Relaxed surfaces of Ni7InAs2 (I4/mmm)

Miller indices refer to the conventional cell with roughly a = 3.7 Å, c = 18.7 Å. A slab's termination, or an adsorbate's site, needn't be the most stable one. Unless it was free, the lattice is the bulk crystal's, which may come from another functional.

A (118) slab (12 As, 6 In and 42 Ni atoms), relaxed in r2SCAN+rVV10:
60
Lattice="5.2647 0 0 2.6323 14.0105 0 0 0 24.7593" pbc="T T F"
As 2.633 12.287 7.426
Ni 1.364 0.094 7.805
Ni 3.902 0.094 7.805
In 5.265 2.251 7.848
Ni 2.633 2.257 8.271
As 5.265 6.277 8.495
Ni 1.243 4.351 8.678
Ni 4.023 4.351 8.679
Ni 2.63 10.228 8.704
Ni 4.026 8.192 8.931
Ni 6.505 8.191 8.931
As 5.268 10.16 8.868
Ni 4.009 12.097 9.319
Ni 6.521 12.098 9.319
Ni 5.265 0.23 9.907
In 2.632 0.262 10.008
Ni 1.256 2.41 10.346
Ni 4.01 2.41 10.346
As 2.632 4.257 10.452
Ni 1.298 6.19 10.528
Ni 3.967 6.19 10.527
As 2.633 8.151 10.722
Ni 3.978 10.056 10.869
Ni 6.552 10.056 10.87
In 2.633 12.218 11.569
Ni 5.265 12.218 11.606
Ni 1.289 0.393 12.201
Ni 3.976 0.393 12.201
As 5.265 2.282 12.269
Ni 1.318 4.201 12.38
Ni 3.947 4.2 12.379
As 5.265 6.119 12.49
Ni 3.976 8.008 12.559
Ni 6.554 8.008 12.559
Ni 2.632 10.193 13.153
In 5.264 10.193 13.191
Ni 3.919 12.355 13.891
Ni 6.61 12.355 13.889
As 2.632 0.25 14.037
Ni 1.298 2.211 14.232
Ni 3.966 2.211 14.232
As 2.632 4.143 14.307
Ni 1.255 5.99 14.413
Ni 4.009 5.991 14.413
In 2.632 8.139 14.751
Ni 5.264 8.171 14.852
Ni 3.888 10.315 15.44
Ni 6.64 10.314 15.441
Ni 1.239 0.208 15.828
Ni 4.025 0.21 15.828
As 2.629 12.252 15.891
Ni 4.022 4.05 16.081
Ni 1.242 4.05 16.08
Ni 5.267 12.184 16.055
As 5.264 2.124 16.264
Ni 2.632 6.144 16.488
In 5.264 6.15 16.911
Ni 3.9 8.307 16.954
Ni 6.628 8.306 16.954
As 5.264 10.124 17.333

A (118) slab (12 As, 6 In and 42 Ni atoms), relaxed in r2SCAN+rVV10 with the first 25 atoms held:
60
Lattice="5.2647 0 0 2.6323 14.0105 0 0 0 24.5524" pbc="T T F"
Ni 3.949 10.282 10.293
Ni 6.581 10.282 10.293
As 2.632 12.159 10.436
Ni 1.316 0.081 10.643
Ni 3.949 0.081 10.643
As 5.265 2.014 10.85
Ni 1.316 3.891 10.993
Ni 3.949 3.891 10.993
Ni 2.632 6.097 11.511
In 5.265 6.097 11.511
Ni 3.949 8.303 12.029
Ni 6.581 8.303 12.029
As 5.265 10.181 12.173
Ni 3.949 12.114 12.38
Ni 6.581 12.114 12.38
As 2.632 0.036 12.587
Ni 1.316 1.913 12.73
Ni 3.949 1.913 12.73
In 2.632 4.119 13.248
Ni 5.265 4.119 13.248
Ni 1.316 6.325 13.766
Ni 3.949 6.325 13.766
As 2.632 8.202 13.909
Ni 3.949 10.135 14.116
Ni 6.581 10.135 14.116
As 5.265 6 7.287
Ni 2.632 5.827 7.353
Ni 3.922 7.889 7.664
Ni 6.608 7.889 7.664
In 5.265 10.102 7.826
Ni 2.632 10.093 8.162
As 2.632 0.134 8.601
Ni 5.265 4.048 8.747
Ni 4.014 12.219 8.662
Ni 6.516 12.219 8.662
As 2.632 3.989 8.937
Ni 1.386 2.036 9.038
Ni 3.879 2.036 9.038
Ni 1.321 5.955 9.332
Ni 3.944 5.955 9.332
In 2.632 8.124 9.847
Ni 5.265 8.126 9.788
As 2.632 12.087 14.296
Ni 3.992 13.954 14.489
Ni 6.537 13.954 14.489
In 5.265 2.129 14.905
Ni 2.632 2.121 14.979
Ni 1.317 4.317 15.533
Ni 3.948 4.317 15.533
As 5.265 6.174 15.706
Ni 4.062 8.143 15.651
Ni 6.468 8.143 15.651
Ni 4.022 11.959 16.062
Ni 6.507 11.959 16.062
As 5.265 10.039 16.158
Ni 5.265 0.026 16.553
In 2.632 0.034 16.96
Ni 1.257 2.183 17.072
Ni 4.008 2.183 17.072
As 2.632 3.961 17.393

A (103) slab (16 As, 8 In and 56 Ni atoms), relaxed in r2SCAN+rVV10:
80
Lattice="3.7227 0 0 0 21.5971 0 0 0 27.0853" pbc="T T F"
Ni 0 0.057 7.456
Ni 0 19.147 8.02
Ni 1.861 8.262 8.074
Ni 1.861 1.433 8.223
Ni 1.861 15.69 8.366
In 0 9.939 8.5
As 0 16.96 8.536
As 0 2.639 8.582
As 1.861 6.06 8.632
In 1.861 20.583 8.85
As 1.861 13.452 8.902
Ni 1.861 3.75 9.279
Ni 0 7.44 9.401
Ni 1.861 18.056 9.411
Ni 1.861 11.215 9.604
Ni 0 14.869 9.656
Ni 0 0.608 9.799
Ni 0 5.136 9.935
Ni 0 12.567 10.225
Ni 1.861 8.902 10.363
Ni 0 19.687 10.478
Ni 0 17.177 10.94
Ni 0 2.916 11.015
Ni 1.861 6.393 10.977
Ni 1.861 13.908 11.244
Ni 0 10.383 11.259
Ni 1.861 21.256 11.399
As 1.861 4.18 11.699
In 0 7.887 11.953
As 1.861 11.619 11.957
As 0 15.106 11.955
In 1.861 18.733 11.998
As 0 0.814 12.05
Ni 0 5.325 12.515
Ni 1.861 16.223 12.624
Ni 1.861 2.057 12.718
Ni 1.861 9.476 12.845
Ni 0 12.878 12.784
Ni 0 20.325 13.038
Ni 1.861 6.911 13.537
Ni 0 17.785 13.548
Ni 1.861 4.371 14.048
Ni 0 15.22 14.24
Ni 1.861 11.818 14.301
Ni 0 1.041 14.367
Ni 0 8.473 14.461
Ni 1.861 19.37 14.57
As 1.861 2.284 15.035
In 0 5.962 15.087
As 1.861 9.59 15.13
As 0 13.076 15.129
In 1.861 16.808 15.132
As 0 20.515 15.386
Ni 0 3.44 15.686
Ni 0 10.788 15.841
Ni 1.861 14.312 15.827
Ni 1.861 0.182 16.07
Ni 1.861 7.519 16.146
Ni 0 18.302 16.109
Ni 1.861 5.009 16.608
Ni 0 15.793 16.722
Ni 1.861 12.129 16.86
Ni 1.861 19.56 17.151
Ni 1.861 2.49 17.287
Ni 1.861 9.827 17.429
Ni 0 13.481 17.481
Ni 0 6.64 17.674
Ni 1.861 17.255 17.685
Ni 0 20.945 17.806
In 0 4.113 18.236
As 0 11.244 18.183
As 1.861 0.459 18.503
As 1.861 7.736 18.549
As 0 18.636 18.453
In 1.861 14.756 18.586
Ni 0 9.006 18.719
Ni 0 1.666 18.862
Ni 0 16.434 19.011
Ni 1.861 5.549 19.065
Ni 1.861 3.041 19.629

A (114) slab (20 As, 10 In and 70 Ni atoms), relaxed in r2SCAN+rVV10:
100
Lattice="10.5293 0 0 2.6323 10.6369 0 0 0 25.7765" pbc="T T F"
As 5.266 2.921 7.64
As 10.53 2.921 7.64
In 2.633 9.444 8.072
In 7.898 9.444 8.072
Ni 1.269 1.077 8.225
Ni 3.997 1.077 8.225
Ni 6.534 1.077 8.225
Ni 9.261 1.077 8.225
Ni 5.265 9.485 8.427
Ni 10.53 9.485 8.426
Ni 5.266 5.221 8.558
Ni 10.53 5.221 8.558
Ni 3.99 7.295 8.595
Ni 6.54 7.295 8.595
Ni 9.255 7.295 8.595
Ni 11.805 7.295 8.595
As 2.633 5.384 8.744
As 7.897 5.384 8.744
Ni 1.361 3.424 9.487
Ni 3.904 3.424 9.486
Ni 6.626 3.424 9.487
Ni 9.169 3.424 9.487
As 2.633 1.527 9.96
As 7.898 1.526 9.961
Ni 3.929 10.296 10.346
Ni 6.601 10.296 10.346
Ni 9.193 10.296 10.346
Ni 11.866 10.295 10.346
Ni 2.633 8.079 10.582
Ni 7.897 8.08 10.582
Ni 3.919 5.781 10.722
Ni 6.611 5.781 10.722
Ni 9.184 5.781 10.722
Ni 11.876 5.781 10.722
In 5.265 8.06 10.667
In 10.53 8.06 10.667
As 5.265 3.998 11.299
As 10.53 3.998 11.299
Ni 1.302 2.098 11.789
Ni 3.963 2.098 11.789
Ni 6.567 2.098 11.789
Ni 9.228 2.098 11.79
As 5.265 0.173 12.147
As 10.529 0.173 12.147
Ni 3.93 8.982 12.681
Ni 6.6 8.982 12.681
Ni 9.194 8.981 12.681
Ni 11.865 8.981 12.681
In 2.632 6.728 12.888
Ni 5.265 6.728 12.888
In 7.897 6.729 12.888
Ni 10.529 6.728 12.888
Ni 1.335 4.475 13.096
Ni 3.929 4.475 13.095
Ni 6.6 4.475 13.096
Ni 9.194 4.475 13.095
As 2.632 2.647 13.63
As 7.897 2.647 13.63
Ni 1.33 0.722 13.987
Ni 3.934 0.722 13.987
Ni 6.595 0.722 13.987
Ni 9.199 0.722 13.987
As 5.264 9.459 14.478
As 10.529 9.459 14.478
In 5.264 5.397 15.11
In 10.529 5.397 15.11
Ni 3.918 7.676 15.055
Ni 6.61 7.676 15.055
Ni 9.183 7.676 15.055
Ni 11.875 7.676 15.055
Ni 2.632 5.377 15.195
Ni 7.897 5.378 15.195
Ni 1.336 3.161 15.43
Ni 3.928 3.161 15.43
Ni 6.601 3.161 15.43
Ni 9.193 3.161 15.43
As 5.264 1.293 15.816
As 10.529 1.293 15.816
Ni 3.903 10.033 16.29
Ni 6.625 10.032 16.291
Ni 9.168 10.033 16.29
Ni 11.89 10.033 16.29
As 2.632 8.073 17.032
As 7.897 8.073 17.032
Ni 3.989 6.161 17.181
Ni 6.539 6.162 17.182
Ni 9.254 6.162 17.182
Ni 11.804 6.162 17.181
Ni 5.263 8.236 17.218
Ni 10.529 8.236 17.219
Ni 5.264 3.972 17.35
Ni 10.529 3.972 17.35
Ni 1.363 1.743 17.552
Ni 3.9 1.743 17.552
Ni 6.628 1.743 17.552
Ni 9.165 1.743 17.551
In 2.632 4.013 17.705
In 7.896 4.013 17.704
As 5.264 10.535 18.136
As 10.529 10.536 18.136

A (105) slab (16 As, 8 In and 56 Ni atoms), relaxed in r2SCAN+rVV10 with the first 34 atoms held:
80
Lattice="7.4454 0 0 -1.8613 13.1165 0 0 0 24.8387" pbc="T T F"
Ni 1.861 4.487 10.452
Ni 5.584 4.487 10.452
As 1.861 2.158 10.748
As 5.584 2.158 10.748
Ni 0 7.764 11.111
Ni 3.723 7.764 11.111
Ni 0 10.385 11.108
Ni 3.723 10.385 11.108
Ni 0 13.005 11.105
Ni 3.723 13.005 11.105
As 0 5.495 11.467
As 3.723 5.495 11.467
Ni 0 3.166 11.764
Ni 3.723 3.166 11.764
Ni 1.861 6.443 12.422
Ni 5.584 6.443 12.422
In 1.861 9.064 12.419
In 5.584 9.064 12.419
Ni 1.861 11.684 12.416
Ni 5.584 11.684 12.416
Ni 1.861 1.845 13.075
Ni 5.584 1.845 13.075
As 0 12.633 13.372
As 3.723 12.633 13.372
Ni 0 5.123 13.734
Ni 3.723 5.123 13.734
Ni 0 7.743 13.731
Ni 3.723 7.743 13.731
Ni 0 10.364 13.728
Ni 3.723 10.364 13.728
As 0 2.853 14.09
As 3.723 2.853 14.09
Ni 0 0.525 14.387
Ni 3.723 0.525 14.387
In -0.002 1.442 7.302
Ni 5.591 11.983 7.42
As 1.71 4.782 7.932
As 5.714 4.78 7.924
Ni 2.194 2.505 8.522
Ni 5.239 2.511 8.517
Ni -0.151 10.484 8.544
Ni 3.872 10.559 8.519
Ni 1.814 0.015 8.599
Ni 5.633 0.023 8.602
As 3.721 8.319 8.627
As 0.01 8.2 8.764
Ni 3.713 4.393 8.914
Ni -0.008 3.53 9.012
Ni -0.027 5.955 9.157
Ni 2.38 6.596 9.335
Ni 4.997 6.564 9.339
In 1.854 11.68 9.646
Ni 3.725 1.115 9.796
Ni 1.865 9.103 9.782
Ni 5.583 9.054 9.806
Ni -0.001 1.209 9.893
In 5.59 11.724 9.907
Ni 1.862 3.803 14.946
In 1.856 6.404 14.931
Ni 5.582 3.897 15.043
Ni 1.863 9.074 15.032
Ni 5.58 9.025 15.056
In 5.591 6.448 15.193
Ni 5.065 11.532 15.504
Ni 2.448 11.564 15.499
Ni 0.027 12.173 15.682
Ni 1.869 1.482 15.826
Ni 5.593 0.619 15.925
As -0.01 9.928 16.075
Ni 0.048 4.997 16.24
Ni 3.673 4.989 16.237
As 3.724 9.809 16.212
Ni -0.333 2.507 16.317
Ni 4.068 2.501 16.322
Ni 0.151 7.644 16.294
Ni 3.573 7.569 16.319
As 0.151 0.23 16.907
As 3.593 0.231 16.915
Ni 1.855 6.145 17.419
In 1.863 3.569 17.536

A (116) slab (12 As, 6 In and 42 Ni atoms), relaxed in r2SCAN+rVV10:
60
Lattice="5.2647 0 0 0 12.1569 0 0 0 24.7417" pbc="T T F"
In 0 3.675 7.143
As 0 11.767 7.182
Ni 1.349 1.491 7.331
Ni 3.916 1.491 7.331
As 0 7.801 7.281
Ni 2.632 3.7 7.536
Ni 1.194 9.788 7.538
Ni 4.07 9.788 7.538
Ni 1.242 5.886 7.683
Ni 4.023 5.886 7.683
Ni 1.309 11.845 9.132
Ni 3.955 11.845 9.132
Ni 1.303 7.979 9.296
Ni 3.961 7.979 9.296
As 2.632 9.96 9.271
Ni 0 1.968 9.402
In 2.632 1.93 9.49
As 2.632 6.043 9.451
Ni 1.281 4.169 9.569
Ni 3.983 4.169 9.569
As 0 8.224 11.236
Ni 1.326 10.098 11.154
Ni 3.938 10.098 11.154
In 0 0.201 11.345
Ni 2.632 0.178 11.408
Ni 1.311 6.286 11.362
Ni 3.954 6.286 11.362
As 0 4.341 11.452
Ni 1.302 2.459 11.633
Ni 3.962 2.459 11.633
Ni 1.33 8.363 13.109
Ni 3.935 8.363 13.109
As 2.632 6.481 13.29
Ni 0 10.644 13.334
Ni 1.322 4.535 13.38
Ni 3.943 4.535 13.38
In 2.632 10.62 13.396
As 2.632 2.598 13.506
Ni 1.306 0.724 13.588
Ni 3.959 0.724 13.588
Ni 1.351 6.653 15.173
Ni 3.914 6.653 15.173
As 0 4.779 15.291
In 0 8.892 15.251
Ni 2.632 8.853 15.34
Ni 1.329 2.843 15.446
Ni 3.936 2.843 15.446
As 0 0.861 15.471
Ni 1.323 11.134 15.609
Ni 3.942 11.134 15.609
Ni 1.391 4.935 17.059
Ni 3.874 4.935 17.059
Ni 1.438 1.033 17.203
Ni 3.827 1.033 17.203
Ni 0 7.122 17.206
Ni 1.283 9.33 17.411
Ni 3.981 9.33 17.411
As 2.632 3.021 17.461
In 2.632 7.147 17.598
As 2.632 11.212 17.56

A (001) slab (16 As, 8 In and 56 Ni atoms), relaxed in r2SCAN+rVV10 with the first 40 atoms held:
80
Lattice="7.4454 0 0 0 7.4454 0 0 0 31.3948" pbc="T T F"
In 0 0 11.791
In 3.723 0 11.791
Ni 1.861 1.861 11.791
Ni 5.584 1.861 11.791
In 0 3.723 11.791
In 3.723 3.723 11.791
Ni 1.861 5.584 11.791
Ni 5.584 5.584 11.791
Ni 1.861 0 13.636
Ni 5.584 0 13.636
Ni 0 1.861 13.636
Ni 3.723 1.861 13.636
Ni 1.861 3.723 13.636
Ni 5.584 3.723 13.636
Ni 0 5.584 13.636
Ni 3.723 5.584 13.636
As 1.861 1.861 14.982
As 5.584 1.861 14.982
As 1.861 5.584 14.982
As 5.584 5.584 14.982
Ni 1.861 0 16.413
Ni 5.584 0 16.413
Ni 0 1.861 16.413
Ni 3.723 1.861 16.413
Ni 1.861 3.723 16.413
Ni 5.584 3.723 16.413
Ni 0 5.584 16.413
Ni 3.723 5.584 16.413
As 0 0 17.843
As 3.723 0 17.843
As 0 3.723 17.843
As 3.723 3.723 17.843
Ni 1.861 0 19.19
Ni 5.584 0 19.19
Ni 0 1.861 19.19
Ni 3.723 1.861 19.19
Ni 1.861 3.723 19.19
Ni 5.584 3.723 19.19
Ni 0 5.584 19.19
Ni 3.723 5.584 19.19
Ni 5.584 0.143 7.169
Ni 3.866 1.861 7.169
Ni 7.302 1.861 7.169
Ni 5.584 3.58 7.169
As 1.861 1.861 8.224
As 5.584 5.584 8.224
Ni 0.23 3.952 8.28
Ni 3.493 3.952 8.28
Ni 0.23 7.216 8.28
Ni 3.493 7.216 8.28
As 1.861 5.584 8.469
As 5.584 1.861 8.665
Ni 0.093 1.861 9.894
Ni 3.63 1.861 9.894
Ni 5.584 3.815 9.894
Ni 5.584 7.353 9.894
Ni 1.861 0.045 10.005
Ni 1.861 3.678 10.005
Ni 3.767 5.584 10.005
Ni 7.401 5.584 10.005
Ni 3.723 0.001 21.032
Ni 7.445 0.001 21.032
In 1.861 1.861 21.035
In 5.584 1.861 21.036
Ni 3.723 3.722 21.032
Ni 7.445 3.722 21.032
In 1.861 5.584 21.034
In 5.584 5.584 21.035
Ni 1.861 0 22.876
Ni 5.584 -0.001 22.878
Ni 0.001 1.861 22.878
Ni 3.722 1.861 22.878
Ni 1.861 3.723 22.876
Ni 5.584 3.723 22.878
Ni 0 5.584 22.876
Ni 3.722 5.584 22.876
As 0.001 3.723 24.194
As 3.722 3.723 24.194
As 0.001 7.445 24.194
As 3.722 7.445 24.194
